Relaxed structures from a DFT study of Al in place of Hf paired with a vacancy of O at the 180° domain wall on (010) in polar orthorhombic (Pca21) HfO2

They can include metastable forms and reference structures, such as a clean host or a free molecule. Learned potentials proposed many of the starting structures, and made any amorphous part.

The defect with the wall at one place (AlHf71O143, charge +1), relaxed in r2SCAN+rVV10:
215
Lattice="5.0433 5.2312 0 -5.0433 5.2312 0 -0.0006 0.0002 45.3435" pbc="T T T"
O -1.276 4.054 0.004
O 3.767 4.055 0.004
O -3.789 6.276 0
O 1.254 6.276 0
Hf 0.061 2.513 1.209
Hf -2.447 5.309 1.216
Hf 2.596 5.309 1.216
Hf 0.061 7.745 1.209
O 1.791 1.888 2.226
O -0.735 5.958 2.233
O 4.309 5.958 2.233
O 1.791 7.12 2.226
O -0.809 3.376 2.82
O -3.334 4.47 2.821
O 1.71 4.47 2.821
O -0.809 8.607 2.82
Hf -2.538 2.767 3.873
Hf 2.505 2.767 3.873
Hf -0.016 5.079 3.879
Hf -0.016 10.31 3.879
O -1.264 1.416 4.865
O -3.787 6.437 4.865
O 1.256 6.437 4.865
O -1.264 6.647 4.865
O 1.261 3.829 5.238
O -1.262 4.025 5.239
O 3.781 4.025 5.239
O 1.261 9.06 5.238
Hf -0.005 2.46 6.22
Hf -2.526 5.4 6.217
Hf 2.518 5.4 6.217
Hf -0.005 7.691 6.22
O 1.808 1.925 7.215
O -0.715 5.939 7.216
O 4.328 5.939 7.216
O 1.808 7.156 7.215
O -0.708 3.321 7.918
O -3.231 4.547 7.918
O 1.812 4.547 7.918
O -0.708 8.553 7.918
Hf -2.525 2.792 8.893
Hf 2.518 2.792 8.893
Hf -0.002 5.08 8.895
Hf -0.002 10.311 8.895
O -1.269 1.421 9.896
O -3.792 6.458 9.896
O 1.251 6.458 9.896
O -1.269 6.652 9.897
O 1.264 3.83 10.267
O -1.258 4.049 10.268
O 3.785 4.049 10.268
O 1.264 9.061 10.267
Hf -0.02 2.484 11.241
Hf -2.541 5.402 11.234
Hf 2.503 5.402 11.234
Hf -0.02 7.716 11.242
O 1.691 1.86 12.323
O -0.834 6.025 12.321
O 4.21 6.025 12.321
O 1.691 7.091 12.324
O -0.728 3.365 12.902
O -3.255 4.518 12.893
O 1.789 4.518 12.893
O -0.729 8.596 12.903
Hf -2.455 2.74 13.902
Hf 2.588 2.739 13.902
Hf -4.961 5.171 13.893
Hf 0.083 5.171 13.892
O 1.277 3.728 15.148
O -1.252 4.215 15.13
O 3.79 4.213 15.133
O -3.83 6.424 15.141
O 1.213 6.425 15.14
O 1.274 8.96 15.145
O -1.314 1.517 15.177
O -1.314 6.751 15.177
Hf -0.09 2.763 16.331
Hf -2.599 5.201 16.326
Hf 2.443 5.203 16.324
Hf -0.089 7.995 16.328
O -1.803 3.414 17.38
O 3.258 3.431 17.4
O -4.321 4.568 17.384
O 0.72 4.566 17.381
O 0.748 1.929 17.974
O -1.768 6.058 17.97
O 3.266 6.053 17.981
O 0.756 7.162 17.969
Hf -0.051 0.206 18.991
Hf -0.034 5.453 18.987
Hf -2.562 7.772 18.992
Hf 2.48 7.769 18.994
O 1.232 3.887 20.028
O -1.303 4.11 20.006
O 1.213 9.107 20.032
O 3.733 4.118 20.073
O 1.185 1.26 20.366
O -1.342 1.495 20.399
O 1.189 6.495 20.38
O -1.334 6.743 20.383
Hf -0.047 2.845 21.324
Hf -2.574 5.154 21.327
Hf 2.463 5.169 21.373
Hf -0.044 8.077 21.365
O -1.775 3.449 22.392
O 0.722 4.546 22.403
O -4.288 4.557 22.443
O 3.321 3.503 22.539
O 0.614 1.923 23.006
O -1.844 6.051 22.985
O 0.702 7.202 23.02
O 3.148 6.021 23.108
Hf 2.344 2.498 23.98
Hf 4.881 5.375 24.038
Hf -0.12 5.457 23.995
Hf 2.455 7.844 23.996
O 1.212 3.887 25.078
O 1.219 9.061 25.142
O -1.342 4.255 25.157
O -3.891 6.369 25.248
O 1.146 6.468 25.323
O -1.373 6.887 25.331
O -1.352 1.683 25.403
O 3.799 4.24 25.574
Hf 0.047 2.842 26.405
Hf 0.072 7.939 26.407
Hf -2.665 5.294 26.525
Hf 2.471 5.47 26.516
O 1.384 1.768 27.552
O 0.819 9.601 27.641
O -1.406 3.686 27.671
O 1.237 4.315 27.669
O 1.335 6.964 27.738
O -1.225 6.445 27.834
O 3.773 6.088 28.006
Hf -0.023 5.234 29.021
Al -0.059 10.399 29.031
Hf 2.668 7.658 29.117
Hf -2.616 7.565 29.161
O 3.808 3.972 29.813
O -3.871 6.142 30.041
O -1.247 4.037 30.147
O 1.229 3.59 30.178
O 1.338 8.772 30.183
O 1.21 6.239 30.28
O -1.363 6.542 30.439
O 3.72 6.588 30.532
Hf -2.642 5.002 31.429
Hf 2.524 4.991 31.404
Hf -0.026 7.882 31.409
Hf -0.111 2.732 31.524
O -1.823 8.486 32.333
O 0.719 4.477 32.434
O 0.606 9.699 32.368
O -1.844 3.309 32.472
O 0.78 1.78 33.016
O -1.813 5.879 33.083
O 3.217 5.879 33.097
O 0.725 7.067 33.063
Hf -0.024 0.086 34.108
Hf -0.023 5.325 34.107
Hf -2.517 7.616 34.085
Hf 2.497 7.604 34.136
O 3.749 3.944 35.042
O 1.224 9 35.048
O 1.231 3.753 35.051
O -1.29 3.954 35.074
O -3.793 6.395 35.425
O -1.276 6.573 35.449
O -1.267 1.324 35.456
O 1.241 6.386 35.453
Hf -0.018 2.724 36.443
Hf -2.546 5.011 36.443
Hf 2.498 4.994 36.445
Hf -0.025 7.953 36.448
O -1.849 3.249 37.409
O 0.679 4.481 37.409
O -1.843 8.48 37.408
O 0.67 9.719 37.4
O 0.688 1.86 38.116
O -1.837 5.873 38.117
O 3.2 5.87 38.117
O 0.681 7.096 38.121
Hf -0.022 0.109 39.12
Hf -0.02 5.339 39.123
Hf -2.543 7.629 39.125
Hf 2.501 7.63 39.121
O 1.233 3.774 40.089
O -1.29 3.969 40.089
O 3.753 3.968 40.089
O 1.232 9.007 40.085
O -1.276 1.359 40.463
O -3.799 6.385 40.464
O 1.243 6.385 40.466
O -1.277 6.59 40.466
Hf -0.01 2.72 41.461
Hf -2.53 5.031 41.467
Hf 2.513 5.031 41.467
Hf -0.009 7.952 41.461
O -1.745 3.321 42.502
O -4.269 4.43 42.502
O 0.774 4.43 42.503
O -1.744 8.553 42.502
O 0.715 1.842 43.098
O -1.811 5.907 43.105
O 3.233 5.908 43.104
O 0.715 7.074 43.098
Hf -0.078 5.285 44.132
Hf 4.966 5.285 44.132
Hf -2.612 7.721 44.126
Hf 2.431 7.721 44.127
O -1.263 1.521 45.33
O 1.241 3.743 45.317
O -1.263 6.753 45.33
O 1.241 8.974 45.316

The defect with the wall at one place (AlHf71O143, charge +1), relaxed in r2SCAN+rVV10:
215
Lattice="5.0433 5.2312 0 -5.0433 5.2312 0 -0.0006 0.0002 45.3435" pbc="T T T"
O -1.329 1.53 0.02
O 1.253 3.744 0.048
O -1.272 4.066 0.029
O 3.772 4.066 0.03
O -3.848 6.279 0.014
O 1.195 6.279 0.014
O -1.328 6.762 0.019
O 1.252 8.975 0.045
Hf 0.031 2.501 1.212
Hf -2.495 5.298 1.208
Hf 2.548 5.299 1.208
Hf 0.031 7.733 1.21
O 1.755 1.863 2.261
O -0.765 5.929 2.257
O 4.28 5.928 2.257
O 1.754 7.093 2.26
O -0.8 3.335 2.864
O -3.322 4.456 2.863
O 1.725 4.461 2.868
O -0.802 8.568 2.865
Hf -2.545 2.736 3.881
Hf 2.503 2.74 3.879
Hf -0.02 5.057 3.879
Hf -0.022 10.279 3.879
O -1.278 1.375 4.901
O -3.798 6.407 4.903
O 1.241 6.409 4.907
O -1.276 6.621 4.899
O 1.272 3.793 5.278
O -1.251 3.99 5.273
O 3.795 3.992 5.291
O 1.269 9.023 5.271
Hf 0.002 2.414 6.213
Hf -2.521 5.363 6.221
Hf 2.515 5.361 6.234
Hf -0.006 7.659 6.243
O -0.697 5.894 7.234
O 1.806 1.88 7.268
O 4.33 5.906 7.269
O 1.812 7.118 7.25
O -0.68 3.275 7.945
O -3.223 4.51 7.932
O 1.856 4.506 7.967
O -0.692 8.501 8.01
Hf 2.514 2.734 8.932
Hf -2.469 2.762 8.88
Hf 0.007 5.01 8.9
Hf 0.014 10.259 8.922
O 1.27 6.408 9.906
O -1.255 6.557 9.886
O -1.253 1.363 9.96
O -3.782 6.381 9.963
O 1.317 9.011 10.245
O 1.27 3.777 10.291
O -1.244 4.024 10.305
O -1.204 9.169 10.464
Hf 0.092 7.583 11.098
Hf -0.025 2.439 11.305
Hf -2.57 5.352 11.318
Hf 2.558 5.375 11.332
O 1.76 1.905 12.288
O 1.744 7.105 12.281
O 4.272 5.926 12.428
O -0.84 6.2 12.379
O -0.891 3.468 12.859
O -3.618 4.466 12.892
O 1.695 4.458 12.901
Hf -0.042 5.124 13.939
Al -4.983 5.259 13.921
Hf -2.599 2.841 13.969
Hf 2.362 2.753 14.014
O 3.845 4.141 14.751
O 1.138 1.2 14.851
O 1.222 6.452 14.885
O -1.326 6.737 14.932
O -1.352 1.566 14.987
O 1.247 3.848 15.322
O -1.279 4.127 15.255
O 1.266 9.089 15.362
Hf 2.565 5.421 16.225
Hf -0.068 2.492 16.304
Hf -2.593 5.416 16.297
Hf 0.016 7.696 16.273
O 1.756 1.932 17.223
O -0.75 5.95 17.246
O 4.333 5.919 17.216
O 1.786 7.123 17.248
O -0.824 8.619 17.832
O 1.763 4.555 17.913
O -0.785 3.336 17.955
O -3.281 4.537 17.97
Hf 2.458 2.813 18.934
Hf -0.046 5.094 18.943
Hf -2.58 2.795 18.974
Hf -0.05 10.318 18.965
O -1.298 1.41 19.895
O -3.824 6.472 19.894
O 1.221 6.466 19.909
O -1.299 6.66 19.887
O 1.206 3.855 20.289
O -1.319 4.027 20.302
O 3.726 4.021 20.27
O 1.192 9.085 20.304
Hf -0.047 2.469 21.291
Hf -2.571 5.421 21.289
Hf 2.474 5.411 21.293
Hf -0.055 7.689 21.294
O 4.299 5.934 22.249
O 1.775 1.943 22.254
O -0.75 5.936 22.255
O 1.776 7.168 22.256
O -0.75 3.325 22.97
O 1.765 4.549 22.965
O -3.273 4.55 22.964
O -0.76 8.563 22.962
Hf -2.57 2.792 23.971
Hf 2.471 2.793 23.974
Hf -0.05 5.082 23.974
Hf -0.048 10.315 23.971
O -1.301 1.418 24.939
O -3.823 6.455 24.94
O 1.22 6.454 24.941
O -1.301 6.651 24.94
O 1.206 3.834 25.316
O -1.315 4.04 25.317
O 3.729 4.04 25.314
O 1.206 9.065 25.313
Hf -0.061 2.476 26.318
Hf -2.582 5.396 26.32
Hf 2.461 5.395 26.32
Hf -0.06 7.707 26.318
O 1.676 1.875 27.357
O -0.844 5.996 27.357
O 4.199 5.996 27.357
O 1.677 7.106 27.356
O -0.784 3.353 27.956
O -3.305 4.518 27.957
O 1.739 4.518 27.958
O -0.784 8.584 27.955
Hf -2.506 2.714 28.987
Hf 2.537 2.714 28.987
Hf 0.013 5.15 28.988
Hf 0.012 10.381 28.988
O -1.309 1.471 30.185
O 1.195 3.691 30.194
O -1.325 4.167 30.198
O 3.718 4.167 30.198
O -3.831 6.387 30.193
O 1.212 6.387 30.193
O -1.309 6.702 30.185
O 1.195 8.922 30.193
Hf -0.133 2.707 31.418
Hf -2.659 5.144 31.419
Hf 2.385 5.144 31.419
Hf -0.133 7.938 31.418
O -1.855 3.343 32.435
O 3.189 3.343 32.435
O 0.668 4.501 32.437
O 0.668 9.732 32.437
O 0.747 1.852 33.024
O -1.774 5.992 33.025
O 3.269 5.992 33.024
O 0.747 7.083 33.024
Hf -0.049 0.15 34.085
Hf -0.049 5.381 34.085
Hf -2.571 7.694 34.083
Hf 2.473 7.694 34.083
O 1.199 3.814 35.075
O -1.322 4.027 35.075
O 3.721 4.027 35.075
O 1.199 9.045 35.075
O -1.325 1.404 35.446
O -3.846 6.437 35.446
O 1.197 6.437 35.446
O -1.325 6.636 35.446
Hf -0.06 2.774 36.432
Hf -2.582 5.066 36.431
Hf 2.462 5.066 36.431
Hf -0.059 8.005 36.432
O -1.87 3.311 37.429
O 3.174 3.311 37.429
O 0.653 4.527 37.429
O 0.652 9.758 37.429
O 0.648 1.914 38.129
O -1.873 5.922 38.129
O 3.17 5.923 38.129
O 0.648 7.145 38.129
Hf -0.06 0.157 39.11
Hf -0.059 5.388 39.11
Hf -2.581 7.678 39.109
Hf 2.462 7.678 39.109
O 1.207 3.818 40.114
O -1.314 4.015 40.113
O 3.729 4.015 40.114
O 1.207 9.049 40.114
O -1.325 1.411 40.482
O -3.847 6.422 40.483
O 1.196 6.422 40.483
O -1.325 6.643 40.482
Hf -0.042 2.758 41.459
Hf -2.564 5.073 41.456
Hf 2.48 5.073 41.456
Hf -0.042 7.989 41.459
O -1.751 3.382 42.542
O -4.271 4.45 42.541
O 0.772 4.449 42.542
O -1.751 8.614 42.543
O 0.673 1.877 43.12
O -1.847 5.957 43.115
O 3.197 5.956 43.115
O 0.674 7.108 43.118
Hf 2.393 2.512 44.123
Hf -0.135 5.311 44.118
Hf 4.909 5.311 44.118
Hf 2.394 7.743 44.122

The defect with the wall at one place (AlHf71O143, charge +1), relaxed in r2SCAN+rVV10:
215
Lattice="5.0433 5.2312 0 -5.0433 5.2312 0 -0.0006 0.0002 45.3435" pbc="T T T"
O -1.249 4.086 -0.002
O 3.795 4.086 -0.002
Hf 0.077 2.534 1.202
Hf -2.441 5.329 1.204
Hf 2.603 5.329 1.204
Hf 0.077 7.765 1.202
O 1.802 1.901 2.231
O -0.722 5.97 2.234
O 4.322 5.97 2.234
O 1.802 7.133 2.231
O -0.786 3.382 2.83
O -3.308 4.488 2.829
O 1.735 4.488 2.829
O -0.786 8.613 2.83
Hf -2.522 2.78 3.873
Hf 2.522 2.78 3.873
Hf 0.001 5.092 3.874
Hf 0.001 10.323 3.874
O -1.253 1.425 4.876
O -3.775 6.449 4.876
O 1.269 6.449 4.876
O -1.253 6.657 4.876
O 1.28 3.839 5.249
O -1.242 4.035 5.25
O 3.801 4.035 5.25
O 1.28 9.07 5.249
Hf 0.011 2.468 6.223
Hf -2.511 5.409 6.223
Hf 2.532 5.408 6.223
Hf 0.01 7.699 6.223
O 1.828 1.935 7.226
O -0.694 5.942 7.226
O 4.349 5.943 7.227
O 1.828 7.166 7.226
O -0.69 3.322 7.94
O -3.213 4.558 7.94
O 1.83 4.558 7.941
O -0.691 8.553 7.94
Hf -2.517 2.802 8.906
Hf 2.526 2.802 8.907
Hf 0.005 5.079 8.907
Hf 0.005 10.31 8.907
O -1.264 1.408 9.901
O -3.786 6.474 9.901
O 1.257 6.474 9.9
O -1.263 6.64 9.899
O 1.274 3.856 10.303
O -1.248 4.027 10.301
O 3.796 4.027 10.301
O 1.274 9.085 10.3
Hf 0.001 2.467 11.246
Hf -2.52 5.416 11.245
Hf 2.524 5.418 11.244
Hf 0.001 7.697 11.243
O 1.826 1.939 12.258
O -0.698 5.946 12.258
O 4.345 5.947 12.259
O 1.82 7.168 12.26
O -0.677 3.318 12.98
O -3.204 4.563 12.974
O 1.844 4.569 12.981
O -0.686 8.554 12.976
Hf -2.51 2.799 13.932
Hf 2.535 2.807 13.927
Hf 0.013 5.087 13.931
Hf 0.01 10.305 13.929
O -1.263 1.405 14.947
O -3.784 6.471 14.932
O -1.258 6.654 14.935
O 1.255 6.471 14.951
O 1.287 3.851 15.336
O -1.238 4.036 15.326
O 1.28 9.071 15.316
O 3.81 4.037 15.352
Hf 0.015 2.466 16.256
Hf -2.519 5.415 16.258
Hf 2.521 5.406 16.288
Hf -0.005 7.711 16.287
O 1.8 1.923 17.314
O -0.743 5.977 17.312
O 1.77 7.135 17.323
O 4.299 5.993 17.358
O -3.246 4.535 17.935
O -0.655 3.358 17.961
O 1.875 4.561 18.029
O -0.701 8.553 18.053
Hf -2.413 2.804 18.889
Hf 0.043 5.128 18.95
Hf 2.541 2.739 18.984
Hf 0.031 10.299 18.966
O -3.763 6.375 19.997
O -1.252 1.462 20.095
O 1.27 6.446 20.077
O -1.231 6.696 20.078
O -1.238 4.16 20.244
O 1.36 8.98 20.223
O 1.278 3.777 20.307
O 3.867 4.082 20.542
Hf 0.119 7.754 21.298
Hf -0.036 2.559 21.35
Hf -2.623 5.29 21.417
Hf 2.505 5.389 21.396
O 1.521 1.738 22.386
O -4.099 4.319 22.603
O 1.484 6.896 22.572
O -1.207 3.661 22.674
O 3.981 6.18 22.745
O -1.085 6.453 22.691
O 1.593 4.289 22.841
Hf 0.075 5.203 23.935
Al 0.019 10.431 23.9
Hf -2.341 2.49 24.03
Hf -2.581 7.671 24.03
O 3.87 4.06 24.734
O -3.796 6.163 24.881
O -1.196 4.115 25.102
O 1.414 8.785 25.14
O 1.281 3.574 25.191
O 1.261 6.261 25.183
O -1.321 6.642 25.321
O -1.269 1.427 25.386
Hf 2.578 5.037 26.326
Hf -2.607 5.095 26.334
Hf 0.009 7.926 26.338
Hf -0.111 2.783 26.494
O -1.754 8.564 27.284
O 0.654 9.768 27.284
O -1.814 3.395 27.421
O 0.779 4.53 27.384
O 0.847 1.827 27.939
O -1.748 5.958 27.99
O 3.297 5.975 27.985
O 0.779 7.12 27.99
Hf 0.02 0.137 29.032
Hf 0.014 5.38 29.039
Hf -2.473 7.676 29.019
Hf 2.532 7.663 29.073
O 1.267 3.8 29.995
O -1.254 4.013 30.016
O 3.784 4.008 29.98
O 1.257 9.051 29.986
O -1.231 1.377 30.383
O -3.756 6.443 30.356
O 1.279 6.436 30.387
O -1.241 6.631 30.383
Hf 0.016 2.774 31.384
Hf 2.532 5.044 31.387
Hf -2.512 5.062 31.386
Hf 0.009 8.007 31.393
O -1.82 3.293 32.348
O -4.341 4.539 32.342
O -1.811 8.526 32.349
O 0.711 4.532 32.352
O 0.726 1.907 33.062
O -1.799 5.919 33.063
O 3.239 5.916 33.063
O 0.717 7.143 33.067
Hf 0.018 0.159 34.071
Hf 0.021 5.389 34.073
Hf -2.502 7.669 34.074
Hf 2.542 7.671 34.07
O 1.271 3.828 35.025
O -1.25 4.001 35.024
O 3.792 4 35.024
O 1.271 9.061 35.021
O -1.239 1.383 35.422
O -3.761 6.447 35.423
O 1.282 6.447 35.425
O -1.24 6.613 35.424
Hf 0.015 2.776 36.41
Hf -2.506 5.054 36.41
Hf 2.538 5.054 36.41
Hf 0.016 8.008 36.409
O -1.809 3.299 37.384
O -4.331 4.532 37.384
O 0.712 4.532 37.385
O -1.808 8.531 37.385
O 0.711 1.914 38.098
O -1.812 5.919 38.098
O 3.232 5.919 38.098
O 0.71 7.145 38.098
Hf 0.006 0.157 39.093
Hf 0.006 5.388 39.093
Hf -2.516 7.678 39.093
Hf 2.527 7.678 39.094
O 1.262 3.821 40.075
O -1.26 4.016 40.076
O 3.783 4.016 40.076
O 1.262 9.052 40.075
O -1.255 1.408 40.448
O -3.777 6.429 40.449
O 1.266 6.429 40.448
O -1.255 6.639 40.449
Hf 0.016 2.764 41.442
Hf -2.505 5.076 41.444
Hf 2.538 5.075 41.444
Hf 0.016 7.995 41.442
O -1.713 3.371 42.498
O -4.236 4.469 42.498
O 0.807 4.469 42.498
O -1.713 8.603 42.498
O 0.733 1.885 43.09
O -1.79 5.955 43.092
O 3.253 5.955 43.092
O 0.733 7.116 43.09
Hf -0.068 0.09 44.113
Hf -0.067 5.321 44.113
Hf -2.593 7.757 44.111
Hf 2.45 7.757 44.111
O -1.258 1.55 45.331
O 1.271 3.769 45.332
O -3.781 6.305 45.336
O 1.262 6.305 45.336
O -1.258 6.782 45.331
O 1.271 9.001 45.332
